Relaxed surfaces of Y2InN (Cmcm)

Miller indices refer to the conventional cell with roughly a = 3.5 Å, b = 19.3 Å, c = 4.9 Å. A slab's termination, or an adsorbate's site, needn't be the most stable one. Unless it was free, the lattice is the bulk crystal's, which may come from another functional.

A (150) slab (6 In, 6 N and 12 Y atoms, net moment 1 μB), relaxed in RPBE:
24
Lattice="4.8932 0 0 0 13.2098 0 0 0 21.7122" pbc="T T F"
In 1.223 5.08 7.559
Y 1.223 0.519 8.234
Y 3.67 3.064 8.18
N 3.67 0.717 8.377
Y 1.223 9.062 8.434
N 1.223 11.405 8.397
In 3.67 6.586 8.543
Y 3.67 11.577 8.542
In 1.223 3.045 10.243
Y 1.223 6.421 10.844
N 1.223 8.888 10.773
Y 3.67 9.002 10.846
Y 3.67 0.78 10.868
Y 1.223 11.409 10.866
N 3.67 11.524 10.939
In 3.67 4.156 11.469
In 1.223 0.615 13.169
Y 1.223 8.834 13.17
N 1.223 6.484 13.335
N 3.67 9.006 13.315
Y 3.67 11.349 13.278
Y 1.223 4.137 13.533
Y 3.67 6.683 13.479
In 3.67 2.121 14.153

A (150) slab with H added as an adsorbate (1 H, 6 In, 6 N and 12 Y atoms, net moment 1.2 μB), relaxed in RPBE with the first 13 atoms held:
25
Lattice="4.8932 0 0 0 13.2098 0 0 0 21.7122" pbc="T T F"
In 1.223 5.081 6.309
Y 3.67 3.064 6.929
Y 1.223 0.519 6.983
N 3.67 0.717 7.127
N 1.223 11.405 7.147
Y 1.223 9.062 7.184
In 3.67 6.586 7.294
Y 3.67 11.577 7.292
In 1.223 3.045 8.993
N 1.223 8.888 9.524
Y 3.67 0.78 9.618
Y 1.223 11.409 9.616
N 3.67 11.524 9.688
Y 1.223 6.422 9.581
Y 3.67 9.005 9.589
In 3.67 4.219 10.173
In 1.223 0.849 11.806
Y 1.223 8.818 11.884
H 1.223 11.032 11.908
Y 3.67 11.372 12.007
N 1.223 6.471 12.107
N 3.67 9.015 12.081
Y 1.223 4.179 12.285
Y 3.67 6.701 12.253
In 3.67 2.189 12.944

A (150) slab with OH added as an adsorbate (1 H, 6 In, 6 N, 1 O and 12 Y atoms, net moment 0.6 μB), relaxed in RPBE with the first 13 atoms held:
26
Lattice="4.8932 0 0 0 13.2098 0 0 0 21.7122" pbc="T T F"
In 1.223 5.081 6.309
Y 3.67 3.064 6.929
Y 1.223 0.519 6.983
N 3.67 0.717 7.127
N 1.223 11.405 7.147
Y 1.223 9.062 7.184
In 3.67 6.586 7.294
Y 3.67 11.577 7.292
In 1.223 3.045 8.993
N 1.223 8.888 9.524
Y 3.67 0.78 9.618
Y 1.223 11.409 9.616
N 3.67 11.524 9.688
Y 1.232 6.39 9.622
Y 3.679 9.028 9.583
In 3.659 4.128 10.305
In 1.162 0.525 11.934
N 1.332 6.564 11.946
Y 1.249 8.859 11.906
N 3.698 9.013 12.037
Y 3.671 11.371 12.025
Y 3.709 6.665 12.341
Y 1.071 4.204 12.527
In 3.559 1.969 12.909
O 4.566 5.301 13.975
H 4.029 4.65 14.463

A (150) slab with OH added as an adsorbate (1 H, 6 In, 6 N, 1 O and 12 Y atoms, net moment 0.5 μB), relaxed in RPBE with the first 13 atoms held:
26
Lattice="4.8932 0 0 0 13.2098 0 0 0 21.7122" pbc="T T F"
In 1.223 5.081 6.309
Y 3.67 3.064 6.929
Y 1.223 0.519 6.983
N 3.67 0.717 7.127
N 1.223 11.405 7.147
Y 1.223 9.062 7.184
In 3.67 6.586 7.294
Y 3.67 11.577 7.292
In 1.223 3.045 8.993
N 1.223 8.888 9.524
Y 3.67 0.78 9.618
Y 1.223 11.409 9.616
N 3.67 11.524 9.688
Y 3.67 8.978 9.547
Y 1.223 6.43 9.552
In 3.67 4.276 10.13
In 1.223 1.072 11.709
Y 1.223 8.828 11.87
N 3.67 8.992 12.021
Y 3.67 11.267 12.01
N 1.223 6.513 12.106
Y 3.67 6.697 12.232
Y 1.223 4.236 12.275
O 1.224 11.066 12.347
H 1.223 12.062 12.471
In 3.67 2.293 12.962

A (150) slab with N added as an adsorbate (6 In, 7 N and 12 Y atoms, net moment 0.7 μB), relaxed in RPBE with the first 13 atoms held:
25
Lattice="4.8932 0 0 0 13.2098 0 0 0 21.7122" pbc="T T F"
In 1.223 5.081 6.309
Y 3.67 3.064 6.929
Y 1.223 0.519 6.983
N 3.67 0.717 7.127
N 1.223 11.405 7.147
Y 1.223 9.062 7.184
In 3.67 6.586 7.294
Y 3.67 11.577 7.292
In 1.223 3.045 8.993
N 1.223 8.888 9.524
Y 3.67 0.78 9.618
Y 1.223 11.409 9.616
N 3.67 11.524 9.688
Y 1.223 6.402 9.625
Y 3.67 8.976 9.561
In 3.67 4.097 10.276
In 1.223 0.55 11.892
Y 1.223 8.964 11.929
N 3.669 8.934 11.989
N 1.224 6.406 12.137
N 1.223 11.206 12.052
Y 3.67 11.331 12.057
Y 3.669 6.686 12.249
Y 1.223 4.109 12.305
In 3.67 2.026 12.964

A (150) slab (8 In, 8 N and 16 Y atoms, net moment 4.1 μB), relaxed in r2SCAN:
32
Lattice="4.8224 0 0 0 13.0673 0 0 0 24.2237" pbc="T T F"
In 1.206 5.107 7.691
Y 1.206 0.525 8.112
Y 3.617 3.074 8.104
N 3.617 0.717 8.286
N 1.206 11.271 8.348
Y 3.617 11.43 8.448
Y 1.206 8.876 8.464
In 3.617 6.552 8.638
In 1.206 2.977 10.229
Y 3.617 0.804 10.728
Y 1.206 11.299 10.746
N 1.206 8.825 10.78
N 3.617 11.432 10.821
Y 1.206 6.418 10.935
Y 3.617 8.992 10.941
In 3.617 4.21 11.275
In 1.206 0.57 12.948
Y 1.206 8.856 13.283
Y 3.617 11.429 13.289
N 1.206 6.416 13.402
N 3.617 9.023 13.444
Y 1.206 3.976 13.495
Y 3.617 6.549 13.477
In 3.617 1.804 13.994
In 1.206 11.296 15.586
Y 1.206 6.418 15.776
Y 3.617 8.972 15.76
N 1.206 4.064 15.938
N 3.617 6.577 15.876
Y 1.206 1.706 16.119
Y 3.617 4.256 16.111
In 3.617 12.741 16.533

A (041) slab (8 In, 8 N and 16 Y atoms, net moment 2.7 μB), relaxed in r2SCAN:
32
Lattice="3.5347 0 0 -1.7673 13.6267 0 0 0 28.259" pbc="T T F"
Y 0 3.039 7.695
Y 1.767 6.026 8.008
In 0 8.658 8.668
N 1.767 1.954 8.818
In 0 11.549 9.145
N 0 4.829 9.178
Y 0 0.604 9.852
Y 1.767 3.688 10.441
Y 0 6.456 11.05
Y 1.767 9.513 11.429
In 0 12.193 12.103
N 1.767 5.293 12.246
N 0 8.32 12.602
In 1.767 1.41 12.667
Y 0 4.109 13.438
Y 1.767 7.137 13.796
Y 0 9.903 14.463
Y 1.767 12.931 14.821
In 1.767 2.003 15.592
N 1.767 8.72 15.657
N 0 11.747 16.013
In 1.767 4.847 16.156
Y 0 7.527 16.83
Y 1.767 10.584 17.209
Y 0 13.352 17.818
Y 0 2.809 18.407
In 1.767 5.491 19.114
N 1.767 12.21 19.081
N 1.767 1.459 19.441
In 1.767 8.382 19.591
Y 0 11.014 20.251
Y 0 0.374 20.564

A (001) slab (6 In, 6 N and 12 Y atoms, net moment 3 μB), relaxed in r2SCAN:
24
Lattice="3.5347 0 0 -1.7673 9.6263 0 0 0 27.3559" pbc="T T F"
In 0 8.929 7.445
Y 0 2.193 7.707
N 1.767 3.854 7.689
Y 0 5.495 7.685
N 0 5.72 9.986
Y 1.767 7.422 9.992
In 1.767 0.784 10.053
Y 1.767 4.052 10.085
Y 0 2.192 12.49
N 1.767 3.871 12.486
Y 0 5.55 12.462
In 0 8.808 12.456
In 1.767 0.819 14.9
Y 1.767 4.076 14.894
N 0 5.755 14.87
Y 1.767 7.434 14.866
Y 0 5.575 17.271
In 0 8.842 17.302
Y 0 2.204 17.363
N 1.767 3.907 17.37
Y 1.767 7.434 19.649
Y 1.767 4.132 19.67
N 0 5.772 19.667
In 1.767 0.697 19.911

A (131) slab (8 In, 8 N and 16 Y atoms, net moment 4.6 μB), relaxed in r2SCAN:
32
Lattice="5.9791 0 0 -2.8446 10.5334 0 0 0 25.1274" pbc="T T F"
Y 3.283 9.187 7.685
In 4.078 3.843 8.402
Y 2.967 0.539 8.467
N 2.333 7.387 8.545
Y 1.35 5.338 8.803
In 0.015 1.718 8.94
N -0.933 9.092 9.167
Y -1.728 6.932 9.705
Y 1.203 8.319 10.262
In 2.171 2.828 10.787
N 0.271 6.187 10.832
Y -1.757 10.008 11.15
In 4.134 0.77 11.497
Y -0.727 4.05 11.464
N 3.18 7.874 11.674
Y 2.18 5.752 12.232
Y -0.845 7.096 12.895
N 4.134 4.974 13.453
In 0.045 1.545 13.63
Y 2.062 8.798 13.664
Y 3.092 2.84 13.978
N 1.064 6.661 14.295
In -0.836 10.021 14.34
Y 0.131 4.529 14.865
Y 3.063 5.916 15.423
N 2.268 3.756 15.96
In 4.165 0.596 16.187
Y -0.015 7.51 16.324
N -0.998 5.461 16.583
Y 1.212 1.776 16.661
In 3.236 9.005 16.725
Y 4.031 3.661 17.442

A (051) slab (14 In, 14 N and 28 Y atoms, net moment 6.3 μB), relaxed in r2SCAN:
56
Lattice="3.5347 0 0 0 30.8553 0 0 0 26.975" pbc="T T F"
Y 0 2.408 7.719
Y 1.767 5.415 7.701
In 0 8.122 8.108
N 1.767 1.475 8.911
N 0 4.349 8.981
Y 1.767 19.828 9.172
Y 0 22.831 9.168
In 1.767 25.497 9.554
In 1.767 28.417 9.758
Y 0 0.267 10.136
Y 1.767 3.39 10.358
N 0 18.882 10.392
N 1.767 21.763 10.469
Y 1.767 9.332 10.636
Y 0 6.24 10.656
In 0 12.015 11.052
In 0 14.937 11.25
Y 1.767 17.663 11.594
Y 0 20.772 11.831
N 1.767 5.193 11.981
N 0 8.246 12.017
Y 1.767 23.59 12.156
Y 0 26.656 12.187
In 1.767 29.397 12.652
In 1.767 1.386 12.852
Y 0 4.146 13.289
Y 1.767 7.256 13.315
N 0 22.569 13.471
N 1.767 25.598 13.504
Y 0 10.056 13.66
Y 1.767 13.166 13.686
In 0 15.926 14.123
In 0 18.77 14.323
Y 1.767 21.511 14.788
Y 0 24.577 14.819
N 1.767 9.066 14.958
N 0 12.119 14.994
Y 1.767 27.395 15.144
Y 0 30.504 15.381
In 1.767 2.375 15.725
In 1.767 5.297 15.923
Y 0 7.979 16.339
Y 1.767 11.072 16.319
N 0 26.404 16.506
Y 0 13.922 16.617
N 1.767 29.285 16.582
Y 1.767 17.044 16.839
In 0 19.75 17.217
In 0 22.671 17.421
Y 1.767 25.337 17.807
Y 0 28.339 17.803
N 1.767 12.963 17.994
N 0 15.837 18.064
In 1.767 9.19 18.867
Y 0 11.897 19.274
Y 1.767 14.904 19.256

A (031) slab (12 In, 12 N and 24 Y atoms, net moment 6.3 μB), relaxed in r2SCAN:
48
Lattice="3.5347 0 0 0 24.0824 0 0 0 27.7447" pbc="T T F"
Y 0 3.639 7.679
Y 1.767 6.579 8.423
N 1.767 2.426 8.626
In 1.767 22.306 8.567
N 0 5.247 9.362
Y 0 0.947 9.507
In 0 9.102 9.455
Y 1.767 17.241 9.599
In 0 11.907 10.392
Y 0 20.178 10.354
Y 1.767 3.929 10.485
N 0 15.983 10.536
N 1.767 18.753 11.324
Y 1.767 14.492 11.374
Y 0 6.59 11.481
In 1.767 22.708 11.507
Y 1.767 9.566 12.296
In 1.767 1.362 12.382
Y 0 17.456 12.4
N 1.767 5.281 12.491
N 0 8.21 13.297
In 0 12.131 13.431
Y 1.767 20.105 13.443
Y 0 3.925 13.493
Y 1.767 6.874 14.302
In 0 14.849 14.313
Y 0 23.054 14.252
N 0 18.769 14.447
Y 0 9.523 15.345
N 1.767 21.698 15.254
In 1.767 1.535 15.363
Y 1.767 17.413 15.449
In 1.767 4.271 16.238
Y 0 20.39 16.264
N 1.767 8.226 16.421
Y 1.767 12.488 16.37
N 0 10.997 17.208
Y 1.767 23.051 17.26
Y 0 6.802 17.39
In 0 15.073 17.353
Y 1.767 9.738 18.146
Y 0 1.95 18.238
In 0 17.877 18.29
N 0 21.732 18.383
N 1.767 0.471 19.119
In 1.767 4.674 19.178
Y 1.767 20.4 19.322
Y 0 23.34 20.066

A (151) slab (10 In, 10 N and 20 Y atoms, net moment 6.6 μB), relaxed in r2SCAN:
40
Lattice="5.9791 0 0 -0.755 11.9776 0 0 0 25.9324" pbc="T T F"
Y 3.876 10.514 7.733
Y 2.296 6.414 7.979
N 3.271 8.433 8.163
In 5.821 1.77 8.362
In 1 11.582 8.458
Y 5.159 7.448 8.892
Y 3.029 3.061 9.118
N 3.984 5.4 9.087
N 1.147 6.756 10.004
Y 0.05 4.552 10.118
Y 2.142 8.976 10.086
In 3.906 0.224 10.557
In 5.178 10.109 10.742
N 2.026 3.539 11.227
Y 3.034 5.721 11.157
Y 0.997 1.367 11.404
Y 0.038 7.222 12.261
N 5.01 5.041 12.373
Y 3.979 2.841 12.533
In 1.143 10.558 12.856
In 3.036 8.308 13.076
Y 0.956 4.048 13.399
N -0.076 1.847 13.559
Y 4.141 11.644 13.671
Y 3.937 5.521 14.529
N 2.909 3.349 14.706
Y 1.9 1.167 14.776
In 4.981 8.757 15.19
In 1.029 6.665 15.375
Y 4.885 2.336 15.814
Y 2.037 9.89 15.847
N 3.787 0.133 15.929
N 0.95 1.489 16.846
Y 1.905 3.827 16.814
Y 4.999 11.418 17.04
In 3.179 7.284 17.474
In 5.093 5.119 17.57
N 0.909 10.433 17.77
Y 2.638 0.474 17.953
Y 0.303 8.352 18.2

A (172) slab (14 In, 14 N and 28 Y atoms, net moment 3 μB), relaxed in r2SCAN:
56
Lattice="8.5575 0 0 1.6625 11.8857 0 0 0 25.6302" pbc="T T F"
Y 8.28 0.054 7.645
Y 2.313 3.537 7.843
In 3.742 9.931 7.781
Y 5.441 2.126 7.922
N 0.992 1.824 8.131
Y 7.81 5.735 8.231
In 5.169 7.486 8.237
N 6.622 3.906 8.52
In 9.582 8.878 9.102
Y 6.861 10.554 9.216
N 6.702 0.717 9.373
Y 2.457 0.754 9.548
N 3.812 2.741 9.572
In 2.427 6.397 9.628
Y 8.147 2.619 9.707
Y 5.151 4.745 9.972
In 6.816 7.686 10.801
Y 4.023 9.347 10.949
N 5.499 11.315 11.046
Y 5.244 1.377 11.21
Y 9.74 11.486 11.165
N 0.989 1.539 11.379
Y 2.409 3.472 11.567
In 8.113 5.191 11.57
In 3.79 6.478 12.507
Y 9.642 8.215 12.451
N 2.541 10.149 12.681
Y 6.833 10.305 12.776
Y 2.332 0.21 12.854
N 6.624 0.366 12.949
In 5.375 4.037 13.123
Y 8.08 2.3 13.179
In 1.052 5.324 14.06
Y 6.756 7.044 14.063
N 8.176 8.976 14.251
Y 3.921 9.138 14.42
Y 9.645 10.915 14.466
N 5.329 11.086 14.584
Y 5.142 1.168 14.681
In 2.349 2.829 14.829
Y 4.014 5.77 15.658
Y 9.575 7.896 15.923
In 6.738 4.118 16.002
N 5.353 7.774 16.059
Y 6.708 9.761 16.082
N 2.463 9.798 16.257
Y 3.967 11.847 16.414
In 8.141 1.637 16.528
N 2.543 6.609 17.11
In 3.996 3.03 17.393
Y 1.355 4.78 17.399
N 8.173 8.691 17.499
Y 3.724 8.389 17.708
In 5.423 0.584 17.85
Y 6.852 6.978 17.787
Y 9.442 10.461 17.986

A (031) slab (12 In, 12 N and 24 Y atoms, net moment 3.4 μB), relaxed in r2SCAN:
48
Lattice="3.5347 0 0 0 24.0824 0 0 0 28.0829" pbc="T T F"
Y 0 11.336 7.773
N 1.767 10.095 8.707
In 1.767 13.902 8.658
Y 0 21.976 8.817
In 1.767 16.698 9.54
Y 1.767 0.812 9.595
Y 0 8.78 9.729
N 1.767 20.748 9.756
N 0 23.556 10.511
In 0 3.354 10.579
Y 0 19.258 10.595
Y 1.767 11.4 10.732
In 0 6.109 11.518
Y 0 14.362 11.512
Y 1.767 22.221 11.627
N 0 10.027 11.687
N 1.767 13.013 12.521
Y 0 0.796 12.626
In 1.767 16.928 12.558
Y 1.767 8.677 12.702
Y 1.767 3.783 13.443
Y 0 11.659 13.528
In 1.767 19.659 13.517
N 1.767 23.578 13.655
N 0 2.406 14.428
In 0 6.325 14.566
Y 1.767 14.325 14.555
Y 0 22.202 14.64
Y 0 17.307 15.381
Y 1.767 1.105 15.457
In 0 9.056 15.525
N 0 12.972 15.562
N 1.767 15.957 16.396
Y 0 3.763 16.456
Y 1.767 11.622 16.571
In 1.767 19.875 16.564
Y 0 14.584 17.351
Y 1.767 6.726 17.488
In 1.767 22.63 17.504
N 1.767 2.429 17.572
N 0 5.236 18.327
Y 1.767 17.204 18.354
Y 0 1.089 18.488
In 0 9.287 18.543
Y 1.767 4.009 19.266
In 0 12.082 19.425
N 0 15.889 19.376
Y 1.767 14.648 20.31

A (061) slab (8 In, 8 N and 16 Y atoms, net moment 4.5 μB), relaxed in r2SCAN:
32
Lattice="3.5347 0 0 -1.7673 17.3771 0 0 0 26.3369" pbc="T T F"
Y 0 6.298 7.666
In 1.767 9.029 7.844
Y 1.767 3.302 7.943
N 1.767 5.348 9.032
N 0 2.479 9.21
Y 0 10.441 10.266
In 1.767 16.043 10.415
Y 1.767 1.393 10.546
Y 0 4.511 10.485
Y 1.767 7.371 10.543
In 1.767 13.134 10.461
N 1.767 9.477 11.735
N 0 6.44 11.952
Y 0 14.502 12.993
In 0 2.74 13.144
Y 0 8.6 13.113
Y 1.767 11.413 13.224
In 1.767 17.273 13.193
Y 1.767 5.511 13.344
N 1.767 13.573 14.385
N 0 10.536 14.602
Y 1.767 1.243 15.791
Y 0 12.641 15.794
In 0 3.97 15.922
In 0 6.879 15.876
Y 1.767 15.502 15.852
Y 1.767 9.572 16.07
N 0 0.156 17.126
N 0 14.665 17.305
Y 0 16.711 18.394
In 0 10.984 18.493
Y 1.767 13.714 18.671

A (191) slab (14 In, 14 N and 28 Y atoms, net moment 7.9 μB), relaxed in r2SCAN:
56
Lattice="5.9791 0 0 -2.5548 16.0389 0 0 0 26.7367" pbc="T T F"
Y 2.587 13.392 7.722
In -0.199 4.394 8.023
Y 3.379 9.9 8.004
N -2.414 15.279 8.424
In 4.012 6.677 8.513
N -1.699 12.073 8.5
Y 0.851 1.389 8.574
Y -0.534 14.139 8.893
Y 0.346 11.049 9.345
Y 1.144 7.583 9.525
In 3.943 2.254 9.6
N 1.446 13.171 9.762
In 2.146 4.488 10.038
N 2.294 9.758 10.008
Y 2.435 15.315 10.409
Y 3.334 11.893 10.622
Y 4.258 8.721 11.073
Y -0.806 5.29 11.306
In 2 0.091 11.434
N -0.664 10.874 11.577
N 0.229 7.455 11.744
In -0.002 2.179 11.843
Y 0.337 13.013 12.083
Y 1.26 9.611 12.247
Y 2.166 6.434 12.759
Y 3.034 3.059 12.956
In 3.32 13.795 13.17
N 3.21 8.574 13.268
N 4.104 5.185 13.469
In 1.439 16.002 13.567
Y -1.7 10.699 13.78
Y -0.831 7.325 13.978
Y 0.074 4.147 14.49
Y 0.998 0.745 14.654
In 1.337 11.579 14.894
N 1.105 6.304 14.992
N 1.998 2.885 15.159
In -0.666 13.668 15.303
Y 2.14 8.469 15.43
Y 3.056 5.038 15.664
Y 3.98 1.866 16.115
Y 2.323 14.483 16.327
N 5.02 4 16.729
In -0.811 9.27 16.699
N 5.868 0.587 16.975
In 3.371 11.505 17.137
Y 0.191 6.176 17.212
Y 0.989 2.71 17.392
Y -0.686 15.658 17.843
N 3.033 1.685 18.237
In 3.302 7.082 18.224
Y 0.484 12.37 18.163
N 1.194 14.519 18.312
Y 3.934 3.858 18.733
In 1.534 9.365 18.714
Y 4.726 0.366 19.015

A (281) slab (16 In, 16 N and 32 Y atoms, net moment 9.6 μB), relaxed in r2SCAN:
64
Lattice="10.272 0 0 -2.7034 11.6929 0 0 0 26.0815" pbc="T T F"
Y 3.336 10.807 7.668
Y 0.659 8.634 8.114
In 8.063 7.202 8.22
N 6.54 1.258 8.285
In 0.035 5.299 8.42
Y 7.249 3.394 8.525
N 1.206 10.908 8.597
Y 4.393 1.477 9.003
Y -1.098 11.528 9.093
In 3.488 8.029 9.458
Y 6.322 9.566 9.464
N 2.197 2.019 9.625
In 5.675 6.088 9.692
Y 2.749 4.373 9.833
N 9.735 0.072 10.005
Y -0.047 2.389 10.232
Y 7.368 0.692 10.367
N 7.91 3.023 10.707
In -1.108 8.791 10.814
Y 1.715 10.409 10.895
In 1.141 6.943 10.982
N 5.065 1.038 11.241
Y 8.505 5.353 11.159
Y 5.653 3.373 11.58
Y 2.797 1.681 11.87
N 3.392 4.034 12.145
In 4.588 9.717 12.172
Y 7.519 11.345 12.241
In 6.857 7.918 12.351
Y 3.936 6.35 12.516
N 0.513 2.015 12.564
Y 1.119 4.335 12.947
Y 8.545 2.648 13.135
N -1.121 4.968 13.517
Y 5.728 0.633 13.565
In 0.103 10.758 13.73
Y -0.558 7.331 13.841
N 6.272 2.949 13.936
In 2.373 8.959 13.91
Y 6.867 5.302 14.212
Y 4.011 3.61 14.501
N 4.599 5.945 14.841
Y 1.159 1.63 14.923
In 8.523 0.04 15.099
Y 5.246 8.267 15.187
In -2.204 9.884 15.268
N 1.754 3.96 15.375
Y 2.296 6.291 15.715
Y -0.561 4.594 15.849
N -0.071 6.911 16.077
Y 6.915 2.61 16.248
In 3.989 0.895 16.389
N 7.467 4.964 16.456
Y 0.639 9.11 16.617
In 3.473 10.647 16.623
Y 8.058 7.147 16.988
Y 5.271 5.506 17.078
N 5.755 7.768 17.484
Y 2.415 3.589 17.556
In 9.629 1.684 17.661
N 3.124 5.725 17.797
In -1.103 11.474 17.861
Y 6.302 10.042 17.968
Y 3.624 7.869 18.413
